Relaxed structures from a DFT study of an O vacancy holding one H in amorphous In-Ga-Zn oxide (In:Ga:Zn = 1:3:6)

They can include metastable forms and reference structures, such as a clean host or a free molecule. Learned potentials proposed many of the starting structures, and made any amorphous part.

A periodic cell (Ga21HIn7O83Zn42, charge +1), relaxed in r2SCAN:
154
Lattice="12.533 0 0 0 12.533 0 0 0 12.533" pbc="T T T"
Zn 12.148 8.661 0.082
Ga 5.769 9.819 0.11
O 1.493 5.091 0.242
Ga 12.24 5.497 0.215
Zn 8.16 0.558 0.252
Zn 10.732 2.451 0.312
Zn 9.819 10.398 0.325
Zn 3.266 11.401 0.452
In 8.379 4.419 0.564
O 6.294 4.762 0.708
O 3.747 7.387 0.795
O 8.151 9.514 0.889
O 11.72 10.465 0.945
O 8.805 2.347 1.118
O 11.268 4.21 1.09
O 11.947 7.066 1.232
O 11.727 1.113 1.44
Zn 5.322 1.287 1.353
Zn 2.594 5.997 1.48
O 4.936 10.406 1.646
O 6.906 0.324 1.757
O 1.958 11.699 1.952
H 2 10.722 2.138
O 8.798 5.627 2.244
Zn 5.443 4.168 2.301
Zn 10.315 6.744 2.252
In 3.318 8.807 2.542
O 4.678 2.454 2.604
Zn 8.118 8.884 2.679
Zn 8.095 1.53 2.771
O 3.877 5.192 2.795
Zn 12.046 10.453 2.789
Zn 11.969 4.059 2.906
O 10.044 8.577 2.947
Zn 5.994 11.475 2.864
Zn 0.234 7.351 3.091
O 9.521 0.076 3.193
Ga 11.206 0.872 3.152
O 1.996 6.815 3.239
O 11.503 5.907 3.683
Ga 1.652 12.297 3.74
O 7.404 10.422 3.785
O 12.345 12.088 3.803
O 11.149 2.548 3.944
O 1.13 3.969 3.856
O 6.408 4.97 3.946
Ga 8.033 5.827 3.922
Zn 5.033 6.332 4.016
O 7.569 7.595 4.039
O 12.443 9.056 4.045
Ga 2.451 5.176 4.052
O 4.58 8.183 4.138
O 5.033 0.108 4.245
Ga 4.103 1.736 4.187
O 2.297 1.365 4.263
O 7.737 2.372 4.411
Ga 8.877 11.404 4.395
Ga 10.651 8.771 4.645
O 2.387 10.902 4.652
Zn 9.505 2.867 4.81
Zn 0.948 2.602 5.165
Zn 6.416 3.447 5.275
O 9.262 5.107 5.294
In 6.401 8.924 5.25
Zn 1.187 9.646 5.434
O 10.027 10.321 5.381
O 4.593 2.893 5.539
Ga 11.084 5.771 5.453
O 3.381 5.453 5.613
Zn 3.825 11.463 5.717
Zn 6.359 12.532 5.652
O 8.253 12.184 5.922
Zn 3.588 7.46 5.975
O 10.907 7.54 5.98
O 5.517 10.686 6.095
O 12.511 1.316 6.355
O 5.493 7.359 6.406
O 2.026 8.292 6.533
O 11.883 4.612 6.554
O 9.434 2.722 6.823
O 6.998 4.587 6.821
O 1.911 3.294 6.943
Ga 3.686 3.892 6.856
O 7.809 9.299 6.853
O 0.164 10.423 7.008
O 3.394 0.254 7.059
Ga 8.799 4.46 7.086
Zn 11.383 2.725 7.172
Ga 9.238 10.654 7.207
O 6.388 1.049 7.31
Ga 12.158 12.204 7.277
Zn 11.608 8.677 7.363
Zn 1.902 1.394 7.506
Ga 6.019 6.016 7.454
In 8.49 0.887 7.642
O 10.378 12.168 7.704
Zn 6.436 10.523 7.797
Zn 0.738 4.549 7.985
Ga 4.735 0.981 8.06
O 4.492 5.18 8.079
Zn 1.623 9.156 8.136
O 10.04 9.31 8.319
O 4.149 2.658 8.414
Zn 8.34 8.269 8.4
O 7.977 11.45 8.551
O 0.672 0.428 8.715
O 9.38 5.184 8.679
O 11.936 3.368 8.937
O 7.006 6.749 8.88
O 12.508 8.267 9.034
O 5.231 9.671 8.953
O 1.569 5.662 9.379
O 2.338 10.296 9.39
O 9.123 1.472 9.497
Zn 3.45 6.067 9.461
Zn 5.084 3.765 9.628
O 4.588 12.489 9.709
O 7.008 3.871 9.823
Ga 7.96 5.454 9.856
Ga 4.035 10.632 9.863
Zn 0.204 1.973 9.982
Zn 10.711 4.377 10.031
Zn 5.948 8.253 10.019
Zn 11.062 9.503 9.985
Zn 1.031 11.507 9.973
Zn 10.382 0.163 10.238
Ga 0.45 6.92 10.198
O 7.87 8.974 10.15
Zn 8.041 10.911 10.408
Ga 8.104 2.544 10.522
O 4.235 7.404 10.498
O 1.92 2.577 10.591
O 11.729 11.231 10.562
O 4.149 4.736 11.015
O 11.717 5.791 10.987
Ga 5.659 0.219 11.193
O 9.409 3.591 11.349
Zn 2.267 4.284 11.251
Zn 2.784 1.228 11.423
O 11.529 1.368 11.352
O 6.896 1.519 11.483
O 8.265 6.032 11.563
O 1.103 7.994 11.561
O 6.486 11.183 11.594
Zn 2.974 8.351 11.731
O 10.397 8.791 11.683
O 4 10.084 11.684
O 9.224 11.884 11.737
O 1.755 12.148 11.747
In 8.419 8.045 11.934
In 5.149 6.221 12.232
O 6.243 8.089 12.157
O 4.298 0.59 12.436
In 12.35 12.295 12.529

A periodic cell (Ga21HIn7O83Zn42, charge +1), relaxed in HSE06:
154
Lattice="12.533 0 0 0 12.533 0 0 0 12.533" pbc="T T T"
Zn 12.136 8.64 0.08
Ga 5.707 9.821 0.077
Zn 8.14 0.563 0.243
Ga 12.278 5.49 0.218
Zn 10.731 2.461 0.333
O 1.53 5.107 0.265
Zn 9.828 10.383 0.31
In 8.33 4.413 0.54
Zn 3.257 11.396 0.467
O 6.268 4.78 0.704
O 3.763 7.387 0.793
O 8.208 9.465 0.899
O 11.725 10.456 0.942
O 8.789 2.358 1.101
O 11.34 4.191 1.095
O 11.956 7.05 1.236
O 11.694 1.077 1.433
Zn 5.301 1.284 1.367
Zn 2.619 6.012 1.516
O 4.929 10.438 1.618
O 6.894 0.339 1.758
O 1.979 11.732 1.993
O 8.807 5.561 2.233
H 2.063 10.768 2.197
Zn 5.431 4.171 2.314
Zn 10.346 6.647 2.262
O 4.641 2.465 2.596
In 3.257 8.817 2.551
Zn 8.083 8.84 2.683
Zn 8.103 1.531 2.764
O 3.932 5.267 2.839
Zn 12.163 10.492 2.762
Zn 12.031 4.029 2.917
Zn 6.001 11.466 2.854
O 9.946 8.398 3.045
Zn 0.237 7.338 3.095
O 9.515 0.071 3.208
Ga 11.197 0.864 3.152
O 1.998 6.81 3.262
O 11.546 5.868 3.694
O 1.2 3.958 3.845
O 7.403 10.399 3.784
O 12.36 12.112 3.801
Ga 1.66 12.335 3.769
O 11.144 2.538 3.928
O 6.43 4.932 3.929
Ga 8.043 5.797 3.9
Zn 5.21 6.467 3.881
O 7.335 7.51 3.93
O 12.429 9.066 4.011
Ga 2.499 5.19 4.078
O 4.535 8.236 4.145
O 5.045 0.125 4.238
Ga 4.117 1.75 4.196
O 2.32 1.38 4.301
O 7.747 2.365 4.412
Ga 8.868 11.391 4.394
Ga 10.666 8.768 4.646
O 2.366 10.935 4.679
Zn 9.514 2.85 4.822
Zn 0.993 2.635 5.2
Zn 6.426 3.452 5.279
O 9.266 5.145 5.296
In 6.372 8.936 5.254
Zn 1.18 9.649 5.426
O 10.017 10.308 5.367
O 4.599 2.906 5.548
Ga 11.1 5.77 5.453
Zn 6.358 0.006 5.656
O 3.277 5.434 5.705
Zn 3.823 11.471 5.724
Zn 3.573 7.424 5.925
O 8.249 12.172 5.92
O 10.957 7.538 5.974
O 5.518 10.695 6.092
O 12.516 1.312 6.36
O 5.494 7.34 6.367
O 11.888 4.602 6.546
O 2.049 8.324 6.523
O 9.436 2.73 6.826
O 7.014 4.597 6.816
O 7.803 9.289 6.828
Ga 3.677 3.889 6.871
O 1.912 3.266 6.979
O 0.151 10.43 7.001
O 3.41 0.255 7.075
Ga 8.807 4.467 7.08
Zn 11.39 2.724 7.182
Ga 9.235 10.653 7.193
O 6.398 1.038 7.322
Ga 12.148 12.208 7.276
Ga 6.02 6.018 7.434
Zn 11.608 8.68 7.369
Zn 1.897 1.364 7.512
In 8.493 0.875 7.636
O 10.368 12.17 7.672
Zn 6.439 10.521 7.789
Zn 0.742 4.553 7.984
Ga 4.745 0.99 8.068
O 4.514 5.175 8.086
Zn 1.615 9.17 8.126
O 10.033 9.313 8.304
O 4.16 2.659 8.424
Zn 8.337 8.275 8.387
O 7.986 11.439 8.542
O 0.65 0.431 8.724
O 9.375 5.195 8.675
O 11.933 3.38 8.944
O 7.005 6.75 8.861
O 12.509 8.275 9.037
O 5.236 9.685 8.958
O 1.572 5.696 9.349
O 2.338 10.332 9.36
O 9.106 1.469 9.485
Zn 3.453 6.061 9.455
Zn 5.096 3.781 9.621
O 4.6 12.487 9.706
O 7.014 3.878 9.818
Ga 7.954 5.461 9.845
Ga 4.028 10.642 9.847
Zn 0.199 1.989 9.993
Zn 10.709 4.397 10.033
Zn 5.944 8.251 10.005
Zn 11.059 9.502 9.975
Zn 1.021 11.512 9.982
O 7.869 8.967 10.143
Ga 0.457 6.925 10.193
Zn 10.361 0.175 10.259
Zn 8.017 10.904 10.405
Ga 8.1 2.548 10.509
O 4.238 7.401 10.497
O 1.903 2.578 10.649
O 11.714 11.236 10.564
O 4.163 4.748 11.016
O 11.746 5.785 10.995
Ga 5.647 0.221 11.197
O 9.383 3.611 11.342
Zn 2.309 4.268 11.301
O 11.514 1.375 11.356
Zn 2.745 1.216 11.477
O 6.892 1.515 11.461
O 8.238 6.045 11.553
O 1.1 7.995 11.554
O 6.466 11.182 11.592
Zn 2.971 8.337 11.737
O 10.397 8.777 11.663
O 3.971 10.09 11.665
O 9.206 11.874 11.738
O 1.722 12.138 11.776
In 8.413 8.05 11.92
In 5.149 6.241 12.222
O 6.237 8.109 12.15
O 4.292 0.591 12.438
In 12.312 12.289 12.511

A periodic cell (Ga21HIn7O83Zn42, charge +1), relaxed in r2SCAN:
154
Lattice="12.533 0 0 0 12.533 0 0 0 12.533" pbc="T T T"
Zn 12.159 8.632 0.053
Zn 10.684 2.526 0.204
Ga 12.28 5.475 0.226
Ga 5.881 9.791 0.156
O 1.539 5.09 0.267
Zn 9.801 10.361 0.33
Zn 8.114 0.601 0.372
Zn 2.986 11.274 0.482
In 8.294 4.458 0.559
O 6.241 4.888 0.707
O 3.716 7.397 0.764
O 8.151 9.464 0.857
O 11.737 10.423 0.903
O 11.323 4.182 1.102
O 11.975 7.06 1.229
O 11.392 1.061 1.281
O 8.482 2.457 1.261
Zn 2.629 5.983 1.526
Zn 4.743 0.879 1.59
O 6.683 0.267 1.717
O 5.292 9.991 1.857
O 3.09 12.384 2.04
O 8.797 5.675 2.21
Zn 10.347 6.728 2.235
Zn 5.446 4.211 2.284
In 3.441 8.85 2.372
Zn 12.506 10.426 2.608
Zn 7.274 1.876 2.682
O 5.087 2.392 2.726
Zn 8.054 8.867 2.662
Zn 11.963 4.046 2.949
O 3.948 5.245 2.887
Zn 6.077 11.401 2.919
O 9.947 8.473 3.047
Ga 11.342 0.877 3.063
Zn 0.259 7.324 3.091
O 2.026 6.837 3.238
O 0.204 12.197 3.355
Ga 1.996 0.005 3.455
O 9.686 0.257 3.583
O 11.529 5.898 3.665
O 1.181 3.975 3.83
O 7.541 10.426 3.837
O 6.505 4.899 3.942
Ga 8.075 5.859 3.906
Zn 5.269 6.482 3.937
O 7.272 7.542 3.878
H 2.861 10.403 3.948
O 11.22 2.498 3.954
O 12.528 9.117 3.981
Ga 2.476 5.217 4.099
O 4.485 8.255 4.156
O 5.051 0.128 4.316
Ga 4.23 1.834 4.283
O 2.434 1.464 4.416
Ga 8.979 11.401 4.479
O 7.513 2.034 4.57
Ga 10.742 8.841 4.615
O 2.458 11.009 4.609
Zn 9.44 2.092 4.681
Zn 0.959 2.635 5.179
In 6.405 8.964 5.267
Zn 6.487 3.487 5.351
O 9.238 5.383 5.356
Ga 11.092 5.825 5.434
Zn 1.157 9.69 5.467
O 10.155 10.348 5.455
Zn 6.532 0.249 5.551
O 4.636 3.006 5.616
O 3.184 5.486 5.757
Zn 3.969 11.594 5.769
Zn 3.592 7.454 5.874
O 11.123 7.61 5.924
O 8.329 12.139 6.035
O 5.591 10.713 6.094
O 5.554 7.236 6.241
O 12.516 1.294 6.352
O 11.856 4.631 6.524
O 2.171 8.477 6.536
O 9.438 2.666 6.651
Ga 3.647 3.938 6.902
O 7.06 4.536 6.897
O 7.832 9.32 6.856
O 1.888 3.286 6.97
Ga 8.887 4.433 6.98
O 0.225 10.476 7.023
O 3.397 0.248 7.12
Zn 11.366 2.735 7.092
O 6.392 1.081 7.324
Ga 9.258 10.684 7.258
Ga 12.188 12.235 7.332
Ga 6.062 5.995 7.417
Zn 11.664 8.717 7.371
Zn 1.926 1.416 7.527
In 8.465 0.926 7.685
Zn 6.46 10.6 7.812
O 10.424 12.187 7.846
Zn 0.707 4.575 7.951
Ga 4.752 0.988 8.105
O 4.543 5.181 8.092
Zn 1.704 9.194 8.189
O 10.069 9.299 8.304
Zn 8.352 8.289 8.392
O 4.112 2.651 8.46
O 8.012 11.481 8.621
O 0.735 0.419 8.747
O 9.394 5.093 8.65
O 7.025 6.768 8.844
O 11.916 3.373 8.873
O 5.25 9.682 8.944
O 0.026 8.28 9.032
O 1.575 5.662 9.341
O 9.189 1.624 9.43
Zn 3.451 6.083 9.426
O 2.38 10.258 9.544
Zn 5.094 3.759 9.636
O 4.705 12.44 9.681
Ga 7.969 5.447 9.786
Zn 0.197 2 9.922
O 7 3.888 9.911
Ga 4.106 10.639 9.935
Zn 10.714 4.347 10.027
Zn 5.977 8.271 9.997
Zn 11.059 9.465 9.978
Zn 1.05 11.498 10.018
Zn 10.359 0.163 10.052
O 7.918 9.003 10.144
Ga 0.463 6.902 10.184
Ga 8.13 2.558 10.541
O 4.215 7.448 10.451
Zn 8.07 10.944 10.486
O 11.7 11.215 10.476
O 1.852 2.575 10.668
O 4.13 4.771 10.982
O 11.752 5.752 10.989
Ga 5.675 0.242 11.235
O 11.455 1.395 11.211
Zn 2.277 4.284 11.252
O 7.008 1.439 11.424
O 9.445 3.55 11.437
Zn 2.652 1.209 11.533
O 8.326 6 11.498
O 1.113 7.964 11.554
O 6.485 11.169 11.615
Zn 2.967 8.393 11.672
O 10.409 8.769 11.676
O 4.022 10.114 11.796
O 9.274 11.938 11.822
In 8.441 8 11.893
O 1.582 12.122 11.883
O 6.264 8.065 12.071
In 5.113 6.264 12.169
O 4.26 0.647 12.298
In 12.065 12.277 12.379

A periodic cell (Ga21HIn7O83Zn42, charge +1), relaxed in HSE06:
154
Lattice="12.533 0 0 0 12.533 0 0 0 12.533" pbc="T T T"
Zn 12.138 8.587 0.023
Ga 5.732 9.82 0.119
Zn 10.722 2.542 0.175
Ga 12.343 5.458 0.202
O 1.593 5.061 0.316
Zn 9.805 10.318 0.32
Zn 8.121 0.605 0.367
In 8.256 4.468 0.541
O 6.218 4.926 0.709
Zn 2.684 10.912 0.72
O 3.72 7.387 0.756
O 8.211 9.406 0.883
O 11.729 10.38 0.889
O 11.402 4.158 1.081
O 8.411 2.49 1.241
O 12.005 7.027 1.218
O 11.257 0.998 1.255
Zn 4.761 0.892 1.544
Zn 2.654 5.982 1.558
O 6.687 0.262 1.719
O 5.275 9.977 1.864
O 3.072 12.441 1.9
O 8.803 5.663 2.191
Zn 10.375 6.686 2.222
Zn 5.434 4.234 2.291
In 3.477 8.79 2.368
Zn 0.043 10.433 2.559
Zn 7.239 1.897 2.674
O 5.103 2.406 2.727
Zn 8.081 8.85 2.682
Zn 11.999 4.036 2.94
O 3.961 5.277 2.929
Zn 6.109 11.383 2.895
Ga 11.345 0.865 3.036
Zn 0.258 7.324 3.091
O 9.95 8.394 3.09
O 2.042 6.884 3.24
O 0.253 12.227 3.256
Ga 2.04 0.046 3.369
O 9.728 0.245 3.655
O 11.556 5.883 3.664
O 1.212 4.006 3.835
O 7.553 10.42 3.841
O 11.257 2.479 3.924
O 6.532 4.897 3.93
Ga 8.089 5.867 3.888
O 7.258 7.537 3.89
H 2.939 10.45 3.936
Zn 5.297 6.488 4.004
O 0.008 9.142 3.955
Ga 2.486 5.255 4.12
O 4.463 8.269 4.149
O 5.058 0.146 4.318
Ga 4.247 1.855 4.277
O 2.452 1.486 4.359
O 2.483 11.052 4.541
Ga 8.974 11.392 4.507
O 7.523 2.035 4.568
Ga 10.77 8.845 4.612
Zn 9.47 2.061 4.696
Zn 0.976 2.638 5.162
Zn 6.502 3.505 5.342
O 9.241 5.408 5.349
In 6.409 8.967 5.274
Ga 11.093 5.831 5.424
Zn 1.17 9.745 5.442
Zn 6.549 0.343 5.53
O 10.135 10.321 5.464
O 4.647 3.024 5.612
O 3.177 5.508 5.778
Zn 3.98 11.623 5.763
Zn 3.579 7.474 5.891
O 11.184 7.612 5.906
O 8.307 12.136 6.048
O 5.549 10.666 6.091
O 5.557 7.202 6.194
O 12.528 1.291 6.366
O 11.814 4.621 6.52
O 2.204 8.565 6.517
O 9.443 2.664 6.641
O 1.9 3.282 6.948
Ga 3.654 3.936 6.909
O 7.082 4.548 6.889
O 7.806 9.332 6.866
Ga 8.908 4.435 6.967
O 0.211 10.495 6.994
O 3.392 0.267 7.112
Zn 11.366 2.724 7.129
O 6.373 1.06 7.35
Ga 9.236 10.685 7.274
Ga 12.179 12.239 7.349
Ga 6.063 5.989 7.409
Zn 11.645 8.735 7.367
Zn 1.897 1.402 7.508
In 8.443 0.916 7.698
Zn 6.434 10.62 7.803
O 10.411 12.181 7.836
Zn 0.71 4.599 7.892
Ga 4.726 0.993 8.127
O 4.558 5.173 8.096
Zn 1.676 9.219 8.179
O 10.045 9.296 8.295
Zn 8.329 8.305 8.402
O 4.104 2.661 8.469
O 9.395 5.087 8.648
O 8.001 11.49 8.634
O 0.726 0.418 8.766
O 7.026 6.767 8.827
O 11.977 3.372 8.883
O 0.004 8.325 9.031
O 5.241 9.726 8.982
O 1.557 5.812 9.134
O 9.245 1.68 9.369
Zn 3.417 6.017 9.454
O 2.371 10.286 9.529
Zn 5.113 3.75 9.64
O 4.675 12.46 9.707
Ga 7.968 5.448 9.775
O 7.016 3.884 9.917
Zn 10.351 0.174 10.025
Zn 0.247 2.016 9.969
Zn 10.745 4.356 10.004
Zn 5.953 8.282 9.986
Zn 11.031 9.46 9.972
Ga 4.081 10.673 9.96
Zn 1.029 11.491 10.046
Ga 0.469 6.91 10.13
O 7.887 9.02 10.151
O 4.221 7.405 10.448
Ga 8.183 2.572 10.514
Zn 7.993 10.968 10.516
O 11.673 11.212 10.46
O 1.809 2.428 10.952
O 4.138 4.762 10.991
O 11.814 5.734 10.97
Ga 5.652 0.327 11.241
O 11.448 1.38 11.203
O 7.139 1.344 11.314
O 9.456 3.582 11.435
Zn 2.46 4.042 11.515
O 8.272 6.019 11.489
O 1.11 7.936 11.528
Zn 2.959 8.359 11.638
O 10.393 8.723 11.648
O 6.395 11.212 11.642
Zn 2.587 1.002 11.82
O 3.946 10.127 11.816
O 9.27 11.9 11.824
In 8.4 8.015 11.887
O 1.513 11.956 11.995
O 6.225 8.113 12.069
O 4.398 1.139 12.238
In 5.125 6.287 12.153
In 11.976 12.24 12.363

A periodic cell (Ga21HIn7O83Zn42, charge +1), relaxed in r2SCAN:
154
Lattice="12.533 0 0 0 12.533 0 0 0 12.533" pbc="T T T"
Zn 12.164 8.578 -0.001
Zn 10.829 2.571 0.12
Ga 12.453 5.472 0.203
Ga 5.739 9.861 0.158
Zn 8.196 0.613 0.419
O 1.73 5.179 0.351
Zn 9.783 10.235 0.468
In 8.26 4.439 0.565
O 3.843 7.326 0.661
Zn 2.584 10.838 0.688
O 6.209 4.876 0.753
O 8.128 9.399 0.925
O 11.71 10.326 0.892
O 11.497 4.162 1.062
O 11.294 1.039 1.229
O 12.045 7.035 1.219
H 4.494 7.828 1.172
O 8.423 2.475 1.274
Zn 4.803 0.911 1.507
O 6.704 0.267 1.709
Zn 2.692 6.113 1.671
O 3.017 12.529 1.741
O 5.205 9.993 1.907
O 8.809 5.685 2.191
Zn 10.399 6.686 2.202
Zn 5.437 4.259 2.375
Zn 0.169 10.415 2.492
Zn 7.239 1.898 2.706
O 5.11 2.411 2.725
Zn 8.066 8.834 2.727
Zn 12.059 4.04 2.925
In 3.276 9.335 2.863
Zn 6.118 11.407 2.897
Ga 11.411 0.853 3.01
O 4.004 5.377 3.008
Zn 0.268 7.341 3.098
O 9.948 8.393 3.081
O 0.293 12.199 3.238
O 2.069 6.981 3.335
Ga 2.116 12.469 3.352
O 9.769 0.261 3.628
O 11.582 5.876 3.648
O 1.261 4.035 3.847
O 11.346 2.473 3.922
Ga 8.095 5.869 3.9
O 7.232 7.541 3.92
O 0.035 9.161 3.936
O 7.553 10.439 3.861
O 6.541 4.899 3.983
Zn 5.314 6.561 4.058
Ga 2.497 5.31 4.181
O 5.062 0.115 4.267
O 2.469 1.435 4.316
Ga 4.26 1.831 4.274
O 4.485 8.387 4.268
O 2.59 10.91 4.348
Ga 9.002 11.422 4.495
O 7.582 2.035 4.575
Ga 10.807 8.877 4.586
Zn 9.52 2.085 4.65
Zn 0.991 2.579 5.088
O 9.264 5.434 5.346
In 6.408 9.025 5.325
Zn 6.543 3.457 5.374
Ga 11.117 5.853 5.412
Zn 1.265 9.832 5.383
O 10.143 10.332 5.462
Zn 6.474 0.13 5.593
O 4.658 3.029 5.594
Zn 3.893 11.515 5.663
O 3.168 5.543 5.85
O 11.211 7.635 5.888
Zn 3.603 7.494 5.986
O 8.323 12.126 6.059
O 5.578 7.196 6.217
O 5.583 10.784 6.158
O 0.039 1.282 6.347
O 2.211 8.599 6.519
O 9.507 2.668 6.611
O 11.76 4.644 6.568
O 1.896 3.278 6.897
Ga 3.654 3.924 6.89
O 7.144 4.514 6.916
O 7.791 9.366 6.916
O 3.386 0.207 7.049
Ga 8.986 4.44 6.962
O 0.26 10.496 6.973
Zn 11.42 2.702 7.139
O 6.357 1.097 7.308
Ga 9.247 10.711 7.275
Ga 12.242 12.236 7.325
Ga 6.109 5.959 7.405
Zn 11.677 8.752 7.35
Zn 1.931 1.403 7.476
In 8.428 0.983 7.647
O 10.459 12.214 7.792
Zn 0.73 4.605 7.851
Zn 6.458 10.654 7.903
Ga 4.708 0.942 8.08
O 4.616 5.106 8.095
Zn 1.676 9.264 8.168
O 10.058 9.303 8.28
Zn 8.352 8.308 8.422
O 4.033 2.598 8.456
O 9.445 5.066 8.675
O 8.044 11.541 8.676
O 0.773 0.428 8.777
O 7.063 6.764 8.825
O 12.07 3.335 8.896
O 12.53 8.341 9.044
O 5.204 9.7 8.962
O 1.58 5.838 9.062
O 9.286 1.739 9.31
Zn 3.427 5.947 9.423
Zn 5.142 3.651 9.572
O 2.364 10.239 9.595
O 4.734 12.436 9.673
Zn 10.486 0.242 9.798
Ga 7.985 5.412 9.759
O 7.023 3.844 9.927
Zn 0.375 2.026 10.037
Zn 10.814 4.32 9.998
Zn 5.976 8.307 9.988
Zn 11.001 9.437 9.987
Ga 4.085 10.688 9.965
Ga 0.5 6.909 10.102
Zn 1.036 11.502 10.075
O 7.889 9.062 10.164
O 4.271 7.339 10.403
O 11.643 11.207 10.375
Ga 8.231 2.553 10.523
Zn 8.089 11.033 10.58
O 4.162 4.675 10.932
O 11.881 5.709 10.97
O 11.431 1.379 11.129
Ga 5.67 0.345 11.236
O 7.224 1.28 11.306
O 1.698 2.392 11.339
O 9.488 3.605 11.442
O 8.091 6.008 11.5
O 1.162 7.908 11.531
Zn 2.995 8.384 11.498
O 6.409 11.213 11.639
Zn 2.564 3.97 11.656
O 10.377 8.684 11.673
O 3.944 10.119 11.829
In 8.368 8.013 11.9
In 5.273 6.16 11.99
O 1.408 11.887 12.017
O 9.342 11.854 11.981
O 6.19 8.129 12.095
Zn 2.511 0.938 12.205
O 4.405 1.187 12.198
In 11.803 12.19 12.313

A periodic cell (Ga21HIn7O83Zn42, charge +1), relaxed in HSE06:
154
Lattice="12.533 0 0 0 12.533 0 0 0 12.533" pbc="T T T"
Zn 12.149 8.568 0.012
Zn 10.805 2.563 0.143
Ga 5.709 9.858 0.138
Ga 12.445 5.471 0.212
Zn 8.172 0.614 0.388
O 1.721 5.192 0.359
Zn 9.795 10.26 0.395
In 8.249 4.45 0.557
O 6.208 4.893 0.734
O 3.842 7.329 0.659
Zn 2.618 10.874 0.681
O 8.181 9.377 0.919
O 11.72 10.34 0.888
O 11.513 4.15 1.067
O 11.261 1.007 1.235
O 8.417 2.489 1.248
O 12.042 7.028 1.23
H 4.476 7.845 1.168
Zn 4.803 0.925 1.509
O 6.706 0.271 1.702
Zn 2.683 6.132 1.678
O 3.031 12.529 1.762
O 5.206 10.006 1.888
O 8.808 5.669 2.19
Zn 10.405 6.659 2.224
Zn 5.432 4.269 2.359
Zn 0.125 10.422 2.519
Zn 7.251 1.898 2.692
O 5.114 2.421 2.724
Zn 8.094 8.837 2.726
Zn 12.068 4.026 2.938
In 3.291 9.364 2.87
Zn 6.145 11.401 2.883
Ga 11.406 0.847 3.014
O 4.001 5.378 2.998
Zn 0.262 7.338 3.118
O 9.95 8.352 3.119
O 0.302 12.211 3.223
O 2.051 6.945 3.351
Ga 2.123 12.466 3.358
O 9.785 0.241 3.652
O 11.588 5.861 3.666
O 1.277 4.008 3.845
O 11.341 2.46 3.917
Ga 8.095 5.873 3.896
O 7.235 7.542 3.916
O 7.569 10.436 3.857
O 6.543 4.907 3.966
Zn 5.314 6.562 4.047
O 0.02 9.158 3.95
Ga 2.502 5.288 4.176
O 5.082 0.122 4.266
O 2.487 1.425 4.322
Ga 4.274 1.828 4.27
O 4.486 8.387 4.253
O 2.589 10.917 4.361
Ga 9.009 11.41 4.51
O 7.593 2.047 4.559
Ga 10.802 8.858 4.611
Zn 9.526 2.071 4.668
Zn 1.017 2.57 5.103
O 9.26 5.429 5.349
In 6.413 9.009 5.317
Zn 6.545 3.466 5.351
Ga 11.111 5.842 5.424
Zn 1.262 9.838 5.392
O 10.139 10.315 5.474
Zn 6.486 0.131 5.598
O 4.667 3.021 5.592
Zn 3.908 11.529 5.66
O 3.18 5.528 5.838
O 11.212 7.619 5.904
Zn 3.589 7.489 5.964
O 5.592 10.765 6.129
O 8.335 12.127 6.064
O 5.574 7.198 6.21
O 0.035 1.279 6.364
O 2.216 8.607 6.52
O 9.499 2.666 6.629
O 11.777 4.639 6.564
O 1.911 3.27 6.912
Ga 3.667 3.915 6.888
O 7.134 4.525 6.899
O 7.794 9.354 6.902
Ga 8.968 4.434 6.962
O 0.248 10.503 6.979
O 3.403 0.211 7.055
Zn 11.417 2.711 7.147
O 6.374 1.071 7.322
Ga 9.247 10.705 7.283
Ga 12.227 12.24 7.348
Ga 6.102 5.963 7.397
Zn 11.668 8.751 7.358
Zn 1.933 1.386 7.477
In 8.437 0.961 7.661
O 10.451 12.202 7.822
Zn 0.737 4.597 7.862
Zn 6.456 10.637 7.873
Ga 4.721 0.948 8.081
O 4.612 5.115 8.087
Zn 1.665 9.264 8.167
O 10.053 9.301 8.287
O 4.067 2.605 8.449
Zn 8.349 8.306 8.416
O 9.431 5.071 8.667
O 8.036 11.522 8.662
O 0.769 0.432 8.781
O 7.057 6.758 8.816
O 12.059 3.348 8.905
O 0.001 8.334 9.041
O 5.214 9.71 8.969
O 1.578 5.841 9.077
O 9.262 1.714 9.328
Zn 3.431 5.951 9.418
Zn 5.14 3.672 9.582
O 2.37 10.259 9.573
O 4.724 12.444 9.675
Ga 7.983 5.421 9.759
Zn 10.439 0.214 9.874
O 7.026 3.858 9.921
Zn 0.349 2.027 10.039
Zn 10.804 4.34 10
Zn 5.971 8.302 9.982
Zn 11.018 9.442 9.983
Ga 4.084 10.694 9.95
Ga 0.498 6.91 10.11
Zn 1.04 11.508 10.074
O 7.88 9.041 10.163
O 4.269 7.341 10.407
O 11.659 11.204 10.41
Ga 8.221 2.564 10.52
Zn 8.042 11.008 10.56
O 4.162 4.693 10.939
O 11.881 5.717 10.981
Ga 5.66 0.349 11.231
O 11.434 1.373 11.155
O 7.194 1.305 11.297
O 1.71 2.419 11.297
O 9.475 3.61 11.44
O 8.12 6.019 11.494
O 1.152 7.922 11.525
Zn 2.988 8.38 11.498
O 6.387 11.218 11.641
Zn 2.548 4.002 11.657
O 10.379 8.682 11.657
O 3.936 10.117 11.811
In 8.37 8.016 11.896
O 9.313 11.864 11.913
In 5.258 6.175 11.996
O 1.433 11.917 12.013
O 6.189 8.132 12.099
Zn 2.521 0.977 12.164
O 4.407 1.186 12.202
In 11.859 12.203 12.329
